Relaxed point defects in Cd2MgZnS4 (I-42m)

Each is one defect in a periodic cell, named by the atoms that it adds and removes. Nearby atoms may have rearranged, and its site needn't be the most stable one. Unless it was free, the lattice is the bulk crystal's, which may come from another functional.

Cd in place of one S atom (Cd13Mg6S23Zn6, charge -1, atomic moments summing to 0.5 μB), loosely relaxed in r2SCAN:
48
Lattice="2.8477 -8.543 -5.7052 2.8477 8.543 -5.7052 8.543 -2.8477 5.7052" pbc="T T T"
Cd 5.693 -2.945 -8.743
Cd 7.888 0.031 -8.233
S 4.114 -1.653 -7.18
S 4.438 4.302 -7.105
S 7.069 -4.316 -7.05
S 9.933 -1.214 -6.959
Zn 6.195 -0.98 -6.435
Cd 6.644 1.585 -6.085
Mg 2.923 2.858 -5.829
Zn 5.731 -5.725 -5.686
Mg 8.624 -2.895 -5.74
Zn 11.398 0.014 -5.652
S 4.338 -4.276 -4.46
S 4.399 1.427 -4.537
S 4.26 7.057 -4.529
S 9.996 -4.41 -4.416
S 12.811 -1.349 -4.372
S 7.139 -1.578 -4.327
S 10.098 1.461 -4.308
S 7.105 4.563 -4.265
S 6.871 -7.186 -4.246
Cd 8.455 -5.774 -2.887
Cd 11.391 -2.866 -2.937
Cd 8.5 0.047 -2.927
Cd 2.956 0.078 -2.944
Cd 5.703 2.894 -2.936
Cd 3.195 -5.84 -2.824
Cd 5.672 -2.912 -2.799
S 9.957 -1.429 -1.41
S 1.507 1.474 -1.358
S 9.884 -7.202 -1.34
S 7.265 -4.174 -1.285
S 4.247 -1.418 -1.346
S 7.087 1.459 -1.34
S 9.877 4.284 -1.343
Zn 2.86 -2.811 -0.052
Zn 8.523 2.825 -0.078
Mg 11.276 -5.763 0.029
Zn 8.616 -2.743 -0.024
Mg 5.604 0.052 0.072
Mg 5.884 -5.384 0.267
S 9.909 1.389 1.16
S 9.939 -4.159 1.316
S 7.18 -1.403 1.289
Cd 8.586 0.035 2.843
Cd 8.632 -5.622 2.941
Cd 5.694 -2.587 2.973
Mg 8.524 -2.808 5.665

Zn in place of one S atom (Cd12Mg6S23Zn7, charge +2), loosely relaxed in r2SCAN:
48
Lattice="2.8477 -8.543 -5.7052 2.8477 8.543 -5.7052 8.543 -2.8477 5.7052" pbc="T T T"
Cd 5.67 -2.865 -8.56
S 4.247 -1.4 -7.058
S 7.035 -4.286 -6.999
S 9.985 -1.365 -7
S 4.33 4.264 -7.009
Zn 6.034 2.405 -6.001
Zn 5.669 -5.695 -5.719
Mg 8.502 -2.837 -5.702
Zn 5.441 -0.258 -5.535
S 7.109 -7.03 -4.425
S 4.324 -4.325 -4.384
S 10.005 -4.263 -4.419
S 12.8 -1.373 -4.382
S 7.065 -1.336 -4.393
S 10.022 1.357 -4.417
S 4.321 1.458 -4.419
S 7.018 4.249 -4.448
S 4.278 7.062 -4.409
Cd 5.949 -8.749 -3.115
Cd 2.997 -5.818 -2.872
Cd 8.612 -5.682 -2.876
Cd 5.695 -2.854 -2.853
Cd 11.355 -2.794 -2.874
Cd 2.785 -0.025 -2.799
Cd 8.547 0.034 -2.846
Cd 8.565 5.675 -2.795
Cd 5.693 2.866 -2.699
S 7.231 -4.187 -1.364
S 9.921 -7.177 -1.335
S 4.242 -1.454 -1.323
S 9.901 -1.452 -1.317
S 1.456 1.479 -1.312
S 7.192 1.474 -1.291
S 9.941 4.185 -1.324
Zn 2.816 -2.8 -0.064
Zn 8.592 -8.537 -0.014
Mg 11.366 -5.742 -0.004
Zn 8.561 -2.83 0.012
Mg 5.728 0.003 -0.014
Mg 11.267 0.056 -0.011
Zn 8.53 2.881 0.028
Mg 5.91 -5.564 0.051
S 9.949 -4.222 1.301
S 7.12 -1.514 1.316
S 9.87 1.489 1.339
Cd 8.563 -5.701 2.817
Cd 8.51 -0.03 2.834
Mg 8.521 -2.838 5.682

Zn in place of one S atom (Cd12Mg6S23Zn7, charge +4), relaxed in r2SCAN:
48
Lattice="2.8477 -8.543 -5.7052 2.8477 8.543 -5.7052 8.543 -2.8477 5.7052" pbc="T T T"
Cd 5.697 -2.91 -8.582
S 4.291 -1.382 -7.137
S 7.027 -4.302 -7
S 9.915 -1.374 -6.997
S 4.407 4.2 -7.008
Zn 5.675 -5.728 -5.741
Mg 8.495 -2.889 -5.687
Zn 5.334 -0.434 -5.423
Zn 5.523 3.029 -5.412
S 7.113 -7.043 -4.459
S 4.373 -4.254 -4.462
S 10.009 -4.325 -4.453
S 12.695 -1.467 -4.487
S 7.082 -1.358 -4.406
S 10.084 1.32 -4.369
S 4.341 1.409 -4.424
S 7.078 4.271 -4.409
S 4.295 7.009 -4.436
Cd 2.56 -5.428 -3.369
Cd 6.015 -8.824 -3.211
Cd 8.629 -5.738 -2.908
Cd 5.748 -2.883 -2.851
Cd 11.308 -2.855 -2.903
Cd 8.54 -0.004 -2.872
Cd 2.698 -0.09 -2.729
Cd 5.741 2.809 -2.499
S 9.923 -7.216 -1.351
S 7.275 -4.219 -1.398
S 9.875 -1.514 -1.369
S 4.31 -1.435 -1.375
S 7.273 1.403 -1.251
S 1.435 1.485 -1.316
S 9.993 4.143 -1.295
Zn 8.539 -8.555 -0.093
Mg 11.399 -5.722 -0.136
Zn 2.914 -2.666 -0.082
Zn 8.578 -2.859 -0.016
Mg 0.028 -0.015 -0.017
Mg 5.759 -0.013 0.01
Mg 11.163 -0.042 -0.047
Zn 8.569 2.845 0.048
Mg 6.182 -5.359 0.322
S 9.995 -4.255 1.266
S 7.13 -1.577 1.31
S 9.908 1.451 1.326
Cd 8.553 -5.635 2.789
Cd 8.512 -0.039 2.796
Cd 5.863 -2.726 3.113

Zn in place of one S atom (Cd12Mg6S23Zn7, charge -2), relaxed in r2SCAN:
48
Lattice="2.8477 -8.543 -5.7052 2.8477 8.543 -5.7052 8.543 -2.8477 5.7052" pbc="T T T"
Cd 5.689 -2.938 -8.658
Cd 7.615 0.128 -8.272
S 7.129 -4.377 -7.127
S 4.164 -1.591 -7.135
S 4.506 4.217 -7.109
S 9.789 -1.146 -7.015
Zn 6.885 1.61 -6.213
Zn 6.019 -0.602 -6.036
Mg 8.593 -2.902 -5.782
Mg 2.975 2.806 -5.81
Zn 5.762 -5.697 -5.719
Zn 11.298 0.027 -5.694
S 4.428 1.29 -4.563
S 4.348 -4.23 -4.538
S 4.228 7.019 -4.518
S 10.023 -4.386 -4.442
S 12.733 -1.304 -4.429
S 6.944 -7.153 -4.349
S 7.151 -1.682 -4.253
S 10.091 1.481 -4.283
S 7.107 4.601 -4.214
Cd 8.519 -0.002 -2.959
Cd 5.761 2.796 -3.038
Cd 3.377 -5.954 -2.898
Cd 8.445 -5.746 -2.931
Cd 11.423 -2.851 -2.937
Cd 2.929 0.088 -2.929
Cd 5.625 -2.987 -2.751
S 9.855 -7.194 -1.368
S 9.961 -1.451 -1.38
S 7.145 1.443 -1.362
S 9.898 4.303 -1.356
S 7.265 -4.204 -1.25
S 4.225 -1.435 -1.335
S 1.485 1.479 -1.341
Zn 8.561 2.829 -0.085
Mg 11.356 -11.331 0.007
Mg 11.261 -5.743 -0.015
Zn 2.848 -2.853 -0.032
Zn 8.606 -2.768 -0.001
Mg 5.637 0.052 0.026
Mg 5.818 -5.389 0.294
S 9.95 1.386 1.169
S 9.93 -4.188 1.338
S 7.17 -1.41 1.302
Cd 8.582 0.041 2.836
Cd 8.67 -5.682 2.989
Cd 5.654 -2.532 3.028

Zn in place of one S atom (Cd12Mg6S23Zn7, charge -4), relaxed in r2SCAN:
48
Lattice="2.8477 -8.543 -5.7052 2.8477 8.543 -5.7052 8.543 -2.8477 5.7052" pbc="T T T"
Mg 5.746 0.101 -11.131
Cd 5.73 -2.661 -8.57
Zn 6.698 0.954 -7.299
S 7.108 -4.285 -7.132
S 4.061 -1.568 -6.993
S 10.078 -1.546 -7.018
S 4.177 4.449 -6.951
Zn 5.717 -5.64 -5.799
Mg 8.517 -2.852 -5.72
Zn 5.59 -0.181 -5.663
Zn 11.31 -0.123 -5.663
Mg 2.881 2.851 -5.681
Zn 5.641 5.694 -5.612
S 7.229 -7.008 -4.664
S 4.302 -4.232 -4.612
S 9.906 1.421 -4.515
S 7.164 4.216 -4.515
S 10.046 -4.267 -4.387
S 7.025 -1.554 -4.275
S 12.826 -1.17 -4.272
S 4.22 1.314 -4.306
S 4.486 7.192 -4.274
Cd 8.554 -0.018 -2.97
Cd 5.751 2.829 -2.952
Cd 8.521 -5.683 -2.926
Cd 11.532 -2.773 -2.866
Cd 11.215 2.813 -2.857
Cd 8.555 5.572 -2.898
Cd 5.607 -3.048 -2.783
Cd 2.779 -0.037 -2.76
Cd 6.051 -8.046 -2.559
Cd 3.272 -5.389 -2.488
S 9.788 -7.266 -1.384
S 7.259 1.49 -1.355
S 7.261 -4.239 -1.276
S 4.232 -1.505 -1.297
S 9.954 -1.425 -1.327
S 1.411 1.475 -1.258
S 10.014 4.335 -1.188
Mg 5.539 -5.88 -0.456
Mg 5.784 -0.028 -0.117
Mg 11.151 -5.808 -0.019
Zn 8.599 -2.823 -0.016
Zn 8.591 2.905 0.008
S 7.184 -1.471 1.292
S 9.952 1.497 1.338
S 9.862 -4.251 1.362
Cd 8.557 0.014 2.846

Zn in place of one S atom (Cd12Mg6S23Zn7, charge +3, atomic moments summing to 0.4 μB), relaxed in r2SCAN:
48
Lattice="2.8477 -8.543 -5.7052 2.8477 8.543 -5.7052 8.543 -2.8477 5.7052" pbc="T T T"
Cd 5.684 -2.895 -8.565
S 4.269 -1.407 -7.08
S 7.036 -4.302 -7
S 9.97 -1.388 -6.994
S 4.33 4.276 -6.971
Zn 5.842 2.705 -5.886
Zn 5.674 -5.712 -5.728
Mg 8.504 -2.873 -5.693
Zn 5.382 -0.373 -5.446
S 4.375 1.458 -4.459
S 7.017 4.253 -4.455
S 7.112 -7.034 -4.434
S 4.357 -4.295 -4.403
S 10.013 -4.294 -4.424
S 7.086 -1.357 -4.386
S 12.756 -1.418 -4.415
S 10.035 1.33 -4.4
S 4.276 7.06 -4.401
Cd 5.999 -8.789 -3.148
Cd 2.767 -5.604 -3.061
Cd 8.624 -5.709 -2.883
Cd 11.339 -2.833 -2.873
Cd 5.727 -2.865 -2.833
Cd 2.763 -0.04 -2.784
Cd 8.545 0.014 -2.835
Cd 5.708 2.847 -2.653
Cd 8.627 5.719 -2.731
S 7.252 -4.21 -1.368
S 9.92 -7.2 -1.333
S 9.901 -1.479 -1.33
S 4.265 -1.441 -1.34
S 1.456 1.485 -1.325
S 7.217 1.46 -1.282
S 9.966 4.163 -1.314
Mg 11.382 -5.747 -0.052
Zn 8.574 -8.552 -0.04
Zn 8.571 -2.847 -0.002
Zn 2.844 -2.712 -0.048
Mg 5.743 0.006 -0.008
Mg 11.221 0.011 -0.001
Zn 8.545 2.862 0.037
Mg 5.994 -5.5 0.153
S 9.98 -4.232 1.283
S 7.126 -1.541 1.302
S 9.878 1.472 1.342
Cd 8.541 -5.659 2.772
Cd 8.5 -0.036 2.819
Mg 8.546 -2.841 5.674

Zn in place of one S atom (Cd12Mg6S23Zn7, charge +1, atomic moments summing to 0.5 μB), relaxed in r2SCAN:
48
Lattice="2.8477 -8.543 -5.7052 2.8477 8.543 -5.7052 8.543 -2.8477 5.7052" pbc="T T T"
Cd 5.691 -2.815 -8.599
S 9.876 -1.227 -7.108
S 7.057 -4.25 -7.032
S 4.279 -1.37 -7.036
S 4.456 4.124 -7.028
Zn 5.99 2.432 -5.989
Mg 8.537 -2.777 -5.754
Zn 5.723 -5.659 -5.717
Zn 5.504 -0.177 -5.534
S 7.098 -7.049 -4.437
S 4.316 -4.334 -4.399
S 10.007 -4.241 -4.447
S 7.064 -1.358 -4.382
S 12.79 -1.365 -4.427
S 10.042 1.329 -4.377
S 4.263 1.438 -4.36
S 7.048 4.257 -4.416
S 4.308 7.067 -4.447
Cd 3.398 -6.262 -2.958
Cd 5.461 -8.291 -2.89
Cd 8.586 -5.686 -2.926
Cd 5.676 -2.89 -2.858
Cd 11.388 -2.787 -2.892
Cd 2.765 -0.03 -2.765
Cd 8.53 0.008 -2.824
Cd 11.473 2.763 -2.835
Cd 8.492 5.773 -2.785
Cd 5.696 2.851 -2.712
S 9.914 -7.153 -1.35
S 9.923 4.191 -1.391
S 7.221 -4.216 -1.346
S 4.239 -1.485 -1.323
S 9.908 -1.477 -1.304
S 7.168 1.448 -1.272
S 1.453 1.498 -1.289
Zn 8.556 -8.558 -0.063
Mg 11.378 -5.742 -0.002
Zn 8.561 -2.857 0.029
Zn 2.815 -2.833 -0.047
Mg 5.687 -0.029 0.023
Mg 11.291 0.05 -0.016
Zn 8.532 2.893 -0.009
Mg 11.353 5.675 -0.037
Mg 5.916 -5.592 0.11
S 9.945 -4.254 1.329
S 7.146 -1.508 1.325
S 9.88 1.506 1.313
Cd 8.53 -0.009 2.84

Zn in place of one S atom (Cd12Mg6S23Zn7, charge -1, atomic moments summing to 0.5 μB), relaxed in r2SCAN:
48
Lattice="2.8477 -8.543 -5.7052 2.8477 8.543 -5.7052 8.543 -2.8477 5.7052" pbc="T T T"
Cd 5.708 -2.958 -8.69
Cd 7.728 0.12 -8.22
S 4.157 -1.627 -7.163
S 7.097 -4.393 -7.103
S 4.507 4.237 -7.087
S 9.807 -1.163 -6.979
Zn 6.85 1.729 -6.165
Zn 5.904 -0.549 -6.107
Mg 8.575 -2.917 -5.777
Mg 2.969 2.8 -5.824
Zn 5.745 -5.737 -5.703
Zn 11.331 0.038 -5.686
S 4.51 1.292 -4.634
S 4.337 -4.307 -4.457
S 4.261 7.043 -4.493
S 9.992 -4.411 -4.444
S 7.116 -1.562 -4.36
S 12.751 -1.361 -4.437
S 6.878 -7.187 -4.267
S 10.101 1.475 -4.286
S 7.105 4.606 -4.199
Cd 2.973 0.079 -2.968
Cd 5.759 2.815 -3.004
Cd 3.172 -5.944 -2.878
Cd 8.444 -5.772 -2.904
Cd 11.384 -2.884 -2.949
Cd 8.515 0.02 -2.934
Cd 5.665 -2.922 -2.802
S 9.88 -7.206 -1.358
S 9.965 -1.452 -1.4
S 4.245 -1.421 -1.354
S 1.513 1.458 -1.375
S 9.893 4.276 -1.36
S 7.266 -4.173 -1.287
S 7.113 1.431 -1.341
Zn 8.55 2.812 -0.084
Mg 11.289 -5.779 0.016
Zn 2.883 -2.819 -0.026
Zn 8.611 -2.761 -0.011
Mg 5.607 0.044 0.071
Mg 5.874 -5.338 0.32
S 9.955 1.375 1.158
S 9.952 -4.181 1.318
S 7.173 -1.417 1.304
Cd 8.593 0.031 2.829
Cd 8.682 -5.665 2.969
Cd 5.669 -2.536 3.033
Mg 8.534 -2.826 5.665

Zn in place of one S atom (Cd12Mg6S23Zn7, charge -3, atomic moments summing to 0.4 μB), relaxed in r2SCAN:
48
Lattice="2.8477 -8.543 -5.7052 2.8477 8.543 -5.7052 8.543 -2.8477 5.7052" pbc="T T T"
Mg 5.723 0.072 -11.214
Cd 5.735 -2.689 -8.575
S 7.104 -4.296 -7.128
Zn 6.778 1.032 -7.132
S 4.079 -1.552 -7.022
S 10.098 -1.538 -6.994
S 4.174 4.454 -6.933
Zn 5.709 -5.65 -5.793
Mg 8.516 -2.855 -5.724
Zn 5.552 -0.192 -5.665
Mg 2.872 2.846 -5.679
Zn 11.363 -0.135 -5.647
Zn 5.627 5.725 -5.614
S 7.212 -7.023 -4.647
S 4.297 -4.249 -4.588
S 9.952 1.4 -4.489
S 7.133 4.25 -4.493
S 10.046 -4.279 -4.4
S 7.022 -1.545 -4.289
S 12.863 -1.217 -4.26
S 4.203 1.307 -4.301
S 4.453 7.214 -4.275
Cd 8.543 -0.022 -2.972
Cd 5.732 2.82 -2.951
Cd 8.527 -5.693 -2.936
Cd 11.494 -2.774 -2.874
Cd 11.255 2.815 -2.865
Cd 8.546 5.603 -2.906
Cd 5.615 -3.026 -2.808
Cd 2.772 -0.048 -2.762
Cd 6.04 -8.075 -2.548
Cd 3.243 -5.402 -2.472
S 9.793 -7.26 -1.377
S 7.248 1.486 -1.372
S 7.267 -4.222 -1.303
S 4.227 -1.513 -1.305
S 9.946 -1.42 -1.335
S 1.409 1.478 -1.284
S 9.986 4.308 -1.239
Mg 5.607 -5.82 -0.398
Mg 5.771 -0.026 -0.123
Mg 11.184 -5.801 -0.034
Zn 8.601 -2.82 -0.02
Zn 8.584 2.888 -0.007
S 9.872 -4.253 1.342
S 7.18 -1.472 1.281
S 9.939 1.495 1.335
Cd 8.543 0.017 2.838

One interstitial Zn atom (Cd24Mg12S48Zn13, charge +2), relaxed in r2SCAN:
97
Lattice="-8.543 -8.543 -5.7052 8.543 -8.543 -5.7052 5.6953 -5.6953 11.4104" pbc="T T T"
Cd -0.043 -14.233 -8.557
S 1.341 -15.733 -7.046
S -1.386 -12.754 -7.011
S 4.337 -12.824 -6.988
Mg -2.841 -14.235 -5.707
Mg 2.666 -14.235 -5.701
Zn 5.692 -14.237 -5.698
Zn -5.665 -11.391 -5.711
Zn -0.03 -11.375 -5.699
Zn 5.697 -11.226 -5.704
S 1.396 -18.455 -4.428
S 4.337 -15.652 -4.416
S -4.307 -12.768 -4.401
S 7.052 -12.828 -4.415
S 1.34 -12.734 -4.362
S -1.4 -9.988 -4.387
S 4.297 -9.984 -4.373
S -4.352 -7.122 -4.435
S 7.073 -7.072 -4.413
S 1.394 -7.038 -4.4
Cd -2.851 -5.692 -3.084
Cd -2.839 -11.413 -2.86
Cd -5.726 -8.561 -2.871
Cd 0.08 -8.584 -2.93
Cd 2.901 -5.678 -2.874
Cd 2.769 -17.15 -2.775
Cd -0.034 -14.24 -2.843
Cd 2.825 -11.366 -2.836
Cd 8.618 -11.343 -2.769
Cd 5.705 -8.51 -2.847
Cd 5.698 -14.24 -2.614
S 4.258 -18.554 -1.317
S 7.204 -15.672 -1.267
S 1.474 -15.584 -1.306
S -1.468 -12.849 -1.3
S 4.193 -12.811 -1.266
S -4.252 -9.943 -1.337
S 1.45 -9.891 -1.289
S 7.14 -9.937 -1.313
S 4.232 -7.156 -1.307
S -1.496 -7.102 -1.287
S 1.509 -4.206 -1.342
Mg 5.699 -22.767 -0.001
Zn 2.853 -19.93 -0.014
Mg 0.008 -17.075 -0.003
Mg 5.697 -17.108 0.032
Zn 8.562 -14.257 0.03
Zn -2.828 -14.244 0.002
Zn 2.838 -14.231 0.044
Mg 0.007 -11.404 0.004
Mg 5.7 -11.383 0.041
Zn -2.849 -8.706 -0.008
Zn 2.88 -8.543 0.007
Zn 8.515 -8.548 -0.006
Mg 0.179 -5.696 -0.002
S 7.168 -18.59 1.321
S 1.493 -18.536 1.285
S -1.444 -15.605 1.306
S 4.246 -15.61 1.31
S 9.959 -15.629 1.326
S -4.217 -12.866 1.299
S 7.181 -12.867 1.307
S 1.469 -12.845 1.326
S -1.449 -9.936 1.327
S 4.235 -9.916 1.323
S 1.508 -7.183 1.342
S 7.164 -7.163 1.304
S 1.446 -1.499 1.29
Cd 2.853 -17.075 2.844
Cd 8.464 -17.02 2.787
Cd -2.846 -11.418 2.848
Cd 8.551 -11.381 2.836
Cd 0.01 -14.234 2.856
Cd 5.709 -14.234 2.859
Cd 11.4 -14.208 2.853
Cd 2.866 -11.392 2.857
Cd 0.033 -8.565 2.857
Cd 5.705 -8.538 2.856
Cd 2.893 -5.696 2.859
S 1.384 -15.708 4.387
S 7.088 -15.708 4.423
S -1.382 -12.775 4.391
S 4.33 -12.771 4.397
S 10.017 -12.755 4.386
S 1.398 -10.021 4.405
S 7.101 -10.002 4.382
S 4.337 -7.069 4.398
S 1.389 -4.352 4.403
Mg 2.851 -14.245 5.668
Mg 8.552 -14.204 5.698
Zn -0.005 -11.394 5.673
Zn 5.715 -11.382 5.663
Mg 2.863 -8.53 5.677
Mg 2.854 -2.874 5.708
S 4.36 -9.972 6.977
Cd 5.731 -8.524 8.545
S 4.25 -7.149 10.08

One interstitial Mg atom (Cd24Mg13S48Zn12, charge +2), relaxed in r2SCAN:
97
Lattice="-8.543 -8.543 -5.7052 8.543 -8.543 -5.7052 5.6953 -5.6953 11.4104" pbc="T T T"
Cd -0.047 -14.234 -8.566
S 1.325 -15.742 -7.05
S -1.387 -12.758 -7.015
S 4.305 -12.808 -7.012
Mg -2.843 -14.236 -5.708
Mg 2.626 -14.237 -5.702
Mg 5.694 -14.239 -5.704
Zn -5.66 -11.384 -5.71
Zn -0.038 -11.371 -5.707
Zn 5.699 -11.23 -5.704
S 1.386 -18.459 -4.426
S 4.303 -15.669 -4.396
S -4.306 -12.767 -4.401
S 7.088 -12.814 -4.395
S 1.326 -12.727 -4.359
S -1.403 -9.988 -4.39
S 4.298 -9.99 -4.376
S -4.351 -7.121 -4.436
S 7.069 -7.079 -4.416
S 1.399 -7.045 -4.403
Cd -2.849 -5.691 -3.093
Cd -2.838 -11.41 -2.861
Cd -5.725 -8.557 -2.869
Cd 0.085 -8.592 -2.932
Cd 2.906 -5.684 -2.88
Cd 2.763 -17.153 -2.776
Cd -0.038 -14.241 -2.835
Cd 2.827 -11.372 -2.837
Cd 8.622 -11.339 -2.771
Cd 5.704 -8.516 -2.847
Cd 5.7 -14.242 -2.61
S 4.252 -18.556 -1.318
S 7.204 -15.673 -1.266
S 1.47 -15.587 -1.304
S -1.471 -12.844 -1.297
S 4.193 -12.816 -1.266
S -4.252 -9.94 -1.335
S 1.457 -9.897 -1.29
S 7.138 -9.94 -1.313
S 4.233 -7.159 -1.309
S -1.46 -7.122 -1.312
S 1.523 -4.201 -1.349
Zn 2.851 -19.934 -0.018
Mg 0.007 -17.078 -0.003
Mg 5.692 -17.11 0.029
Zn 8.565 -14.253 0.027
Zn -2.828 -14.242 0.005
Zn 2.832 -14.232 0.045
Mg 0.009 -11.402 0.003
Mg 5.7 -11.387 0.04
Zn -2.85 -8.703 -0.008
Zn 8.501 -8.554 0.002
Zn 2.884 -8.549 0.005
Mg 0.221 -5.699 -0.004
S 7.164 -18.589 1.317
S 1.494 -18.539 1.281
S -1.444 -15.605 1.306
S 4.243 -15.611 1.308
S 9.957 -15.628 1.322
S -4.217 -12.864 1.301
S 7.179 -12.871 1.305
S 1.467 -12.844 1.327
S -1.45 -9.932 1.327
S 4.239 -9.919 1.324
S 7.159 -7.161 1.308
S 1.452 -1.493 1.29
S 1.521 -7.191 1.35
Cd 2.852 -17.077 2.84
Cd 8.461 -17.018 2.783
Cd 11.401 -14.212 2.85
Cd -2.847 -11.415 2.849
Cd 8.548 -11.388 2.837
Cd 0.01 -14.233 2.856
Cd 5.704 -14.234 2.856
Cd 2.866 -11.392 2.857
Cd 0.033 -8.566 2.86
Cd 5.706 -8.542 2.859
Cd 2.899 -5.691 2.866
S 1.387 -15.707 4.383
S 7.081 -15.707 4.417
S -1.382 -12.774 4.39
S 4.33 -12.769 4.397
S 10.016 -12.762 4.384
S 1.399 -10.022 4.406
S 7.102 -10.006 4.383
S 4.34 -7.069 4.401
S 1.392 -4.347 4.403
Mg -2.841 -14.226 5.703
Mg 2.852 -14.244 5.666
Mg 8.55 -14.211 5.692
Zn -0.007 -11.393 5.673
Zn 5.719 -11.387 5.666
Mg 2.863 -8.529 5.677
Mg 2.852 -2.871 5.712
S 4.362 -9.973 6.975
Cd 5.733 -8.525 8.543
S 4.251 -7.154 10.079

One Mg vacancy (Cd24Mg11S48Zn12, charge -2), relaxed in r2SCAN:
95
Lattice="-8.543 -8.543 -5.7052 8.543 -8.543 -5.7052 5.6953 -5.6953 11.4104" pbc="T T T"
S -1.433 -15.649 -10.189
Cd -0.048 -14.312 -8.652
S 1.374 -15.719 -7.042
S -1.354 -12.788 -7.028
S 4.288 -12.799 -7.011
Zn 5.711 -11.369 -5.766
Mg 2.822 -14.267 -5.727
Zn -0.001 -11.402 -5.716
Mg -2.869 -8.547 -5.7
Mg 2.872 -8.542 -5.701
S 4.305 -15.713 -4.402
S 1.377 -12.781 -4.389
S 7.067 -12.78 -4.399
S -1.38 -10.017 -4.39
S 4.31 -10.017 -4.391
S -4.312 -7.074 -4.396
S 1.384 -7.082 -4.391
Cd 5.704 -14.24 -2.864
Cd 2.858 -11.385 -2.855
Cd 8.603 -11.325 -2.947
Cd -5.771 -8.606 -2.946
Cd 5.776 -8.488 -2.943
Cd -2.86 -5.692 -2.864
Cd 2.851 -17.105 -2.848
Cd -0.013 -14.237 -2.845
Cd -2.867 -11.394 -2.844
Cd -0.002 -8.544 -2.847
Cd 2.858 -5.691 -2.837
S 4.223 -18.551 -1.305
S 1.461 -15.617 -1.306
S 7.161 -15.622 -1.303
S -1.476 -12.859 -1.295
S 4.228 -12.868 -1.303
S -4.244 -9.915 -1.319
S 1.458 -9.935 -1.295
S 7.159 -9.936 -1.337
S -1.467 -7.161 -1.307
S 4.244 -7.192 -1.322
S 1.475 -4.243 -1.306
Mg 5.7 -17.111 0.003
Zn 2.848 -14.243 0.015
Zn 8.563 -14.244 0
Mg -0.008 -11.401 0.029
Mg 5.708 -11.382 -0.021
Zn -2.854 -8.559 -0.012
Zn 8.538 -8.553 -0.041
Zn 2.859 -8.542 -0.007
Mg 0.002 -5.684 0.003
Mg 5.71 -5.712 -0.027
Zn 2.882 -19.961 0.069
Zn 2.827 -2.836 0.059
S 1.448 -1.454 1.217
S 7.175 -18.55 1.307
S 4.237 -15.627 1.314
S 9.939 -15.596 1.327
S 1.463 -12.877 1.324
S 7.16 -12.856 1.304
S -1.486 -9.93 1.317
S 4.231 -9.932 1.314
S 9.915 -9.924 1.297
S 1.468 -7.172 1.314
S 7.168 -7.174 1.309
S 4.261 -4.268 1.311
Cd 8.552 -17.096 2.841
Cd 2.841 -17.094 2.869
Cd 11.466 -14.292 2.949
Cd -0.071 -14.187 2.948
Cd 5.701 -14.239 2.857
Cd -2.794 -11.463 2.94
Cd 2.832 -11.395 2.858
Cd 8.558 -11.398 2.86
Cd -0.007 -8.559 2.855
Cd 5.69 -8.535 2.859
Cd 2.841 -5.684 2.859
S 1.387 -15.715 4.401
S 7.084 -15.703 4.403
S 4.317 -12.773 4.402
S 10.009 -12.761 4.403
S 1.413 -9.977 4.401
S 7.073 -10.005 4.398
S 4.318 -7.066 4.402
S 1.364 -4.307 4.387
S -1.404 -12.793 4.478
Zn -0.024 -11.418 5.641
Zn 5.692 -11.382 5.723
Mg 2.863 -8.53 5.737
Mg 8.52 -8.523 5.735
Mg 2.852 -2.861 5.705
Zn 5.682 -5.689 5.756
S 4.339 -9.998 7.035
S 9.99 -9.99 7.017
S 7.068 -7.069 7.047
S 4.302 -4.303 7.04
Cd 5.642 -8.47 8.661
S 4.248 -7.14 10.196
